Relaxed structures: Fm-3m TiC(100) on P63/mmc MnTe(11-20)

5 cells of TiC(100) on 1 of MnTe(11-20), with [031] along [0001]; the film is strained by +4.1% and −3.9% in the plane and +0.2% along its normal. The learned potential PET-MAD placed the film on the substrate, for up to three pairs of terminations. DFT then relaxed up to 6 Å on each side of the interface, with the rest of the substrate held and the rest of the film rigid, and the same atoms of each slab alone.

The interface (30 C, 22 Mn, 22 Te and 30 Ti atoms), relaxed in r2SCAN+rVV10:
104
Lattice="6.5714 0 0 0 7.1233 0 0 0 48" pbc="T T F"
Te 1.641 2.148 6.537
Te 4.928 4.98 6.535
Mn 3.283 0.002 7.293
Mn 6.571 0.001 7.289
Mn 3.28 3.561 8.708
Mn 6.564 3.568 8.702
Te 4.93 1.294 9.133
Te 1.642 5.833 9.135
Te 1.643 2.373 11.077
Te 4.929 4.749 11.075
Mn 3.283 0.001 11.247
Mn 6.57 0.001 11.249
Te 4.928 1.187 13.28
Mn 0 3.562 13.28
Mn 3.286 3.562 13.28
Te 1.643 5.936 13.28
Mn 0 0 15.337
Mn 3.286 0 15.337
Te 1.643 2.374 15.337
Te 4.928 4.749 15.337
Te 4.928 1.187 17.393
Mn 0 3.562 17.393
Mn 3.286 3.562 17.393
Te 1.643 5.936 17.393
Mn 0 0 19.449
Mn 3.286 0 19.449
Te 1.643 2.374 19.449
Te 4.928 4.749 19.449
Te 4.928 1.187 21.506
Mn 0 3.562 21.506
Mn 3.286 3.562 21.506
Te 1.643 5.936 21.506
Te 1.611 2.318 23.5
Te 4.89 4.766 23.643
Mn 3.265 7.112 23.712
Mn 6.568 7.069 23.692
Mn 0.05 3.453 25.492
Mn 3.14 3.453 25.543
Te 4.886 1.281 25.76
Te 1.607 5.84 25.81
Te 1.55 2.428 27.657
Mn 3.825 1.137 28.429
Te 5.003 5.641 28.44
Mn 1.043 6.912 28.375
C 1.102 6.921 30.447
C 3.757 1.267 30.485
Ti 1.749 2.007 30.634
C 6.355 2.669 30.612
C 2.413 4.093 30.626
C 5.035 5.471 30.603
Ti 5.711 0.562 30.698
Ti 4.394 3.357 30.721
Ti 0.468 4.753 30.704
Ti 3.051 6.175 30.684
C 5.705 0.516 32.739
C 1.764 1.938 32.742
C 3.072 6.23 32.735
Ti 3.719 1.231 32.798
Ti 6.366 2.652 32.811
C 4.389 3.367 32.76
Ti 2.42 4.075 32.811
C 0.442 4.802 32.751
Ti 5.052 5.514 32.81
Ti 1.106 6.943 32.807
Ti 5.699 0.523 34.947
C 3.735 1.233 34.916
Ti 1.761 1.945 34.942
C 6.36 2.656 34.926
Ti 4.391 3.366 34.947
C 2.415 4.083 34.928
Ti 0.449 4.794 34.947
C 5.043 5.508 34.915
Ti 3.073 6.218 34.947
C 1.105 6.931 34.912
C 5.704 0.521 37.097
Ti 3.732 1.232 37.088
C 1.761 1.946 37.097
Ti 6.36 2.657 37.088
C 4.39 3.37 37.097
Ti 2.417 4.082 37.088
C 0.447 4.795 37.097
Ti 5.046 5.506 37.088
C 3.076 6.22 37.097
Ti 1.103 6.931 37.088
Ti 5.702 0.521 39.233
Ti 1.76 1.946 39.233
Ti 4.388 3.371 39.233
Ti 0.445 4.795 39.233
Ti 3.074 6.22 39.233
C 3.731 1.231 39.251
C 6.36 2.656 39.251
C 2.417 4.081 39.251
C 5.045 5.505 39.251
C 1.103 6.93 39.251
Ti 3.731 1.231 41.325
Ti 6.359 2.656 41.325
Ti 2.417 4.08 41.325
Ti 5.045 5.505 41.325
Ti 1.102 6.93 41.325
C 5.703 0.521 41.426
C 1.76 1.946 41.426
C 4.389 3.371 41.426
C 0.446 4.795 41.426
C 3.075 6.22 41.426

The strained slab of Fm-3m TiC(100) alone (30 C and 30 Ti atoms), relaxed in r2SCAN+rVV10:
60
Lattice="6.5714 0 0 0 7.1233 0 0 0 24" pbc="T T F"
C 3.724 1.232 6.573
C 6.353 2.656 6.573
C 2.41 4.081 6.573
C 5.038 5.506 6.573
C 1.096 6.931 6.573
Ti 5.696 0.519 6.677
Ti 1.753 1.944 6.677
Ti 4.381 3.369 6.677
Ti 0.438 4.793 6.677
Ti 3.067 6.218 6.677
C 5.696 0.519 8.75
C 1.753 1.944 8.75
C 4.381 3.369 8.75
C 0.439 4.793 8.75
C 3.067 6.218 8.75
Ti 3.724 1.232 8.783
Ti 6.353 2.656 8.783
Ti 2.41 4.081 8.783
Ti 5.038 5.506 8.783
Ti 1.096 6.93 8.783
Ti 5.696 0.519 10.927
C 3.724 1.231 10.91
Ti 1.753 1.944 10.927
C 6.353 2.656 10.91
Ti 4.382 3.369 10.927
C 2.41 4.081 10.91
Ti 0.439 4.793 10.927
C 5.039 5.505 10.91
Ti 3.067 6.218 10.927
C 1.096 6.93 10.91
C 5.697 0.52 13.087
Ti 3.724 1.231 13.078
C 1.754 1.944 13.087
Ti 6.353 2.656 13.078
C 4.383 3.369 13.087
Ti 2.41 4.081 13.078
C 0.44 4.794 13.087
Ti 5.039 5.505 13.078
C 3.068 6.218 13.087
Ti 1.096 6.93 13.078
Ti 5.695 0.52 15.222
C 3.724 1.23 15.241
Ti 1.752 1.945 15.222
C 6.352 2.655 15.241
Ti 4.381 3.37 15.222
C 2.409 4.08 15.241
Ti 0.438 4.794 15.222
C 5.038 5.504 15.241
Ti 3.067 6.219 15.222
C 1.095 6.929 15.241
Ti 3.723 1.23 17.314
Ti 6.352 2.655 17.314
Ti 2.409 4.079 17.314
Ti 5.038 5.504 17.314
Ti 1.095 6.929 17.314
C 5.696 0.52 17.416
C 1.753 1.945 17.416
C 4.382 3.369 17.416
C 0.439 4.794 17.416
C 3.067 6.219 17.416
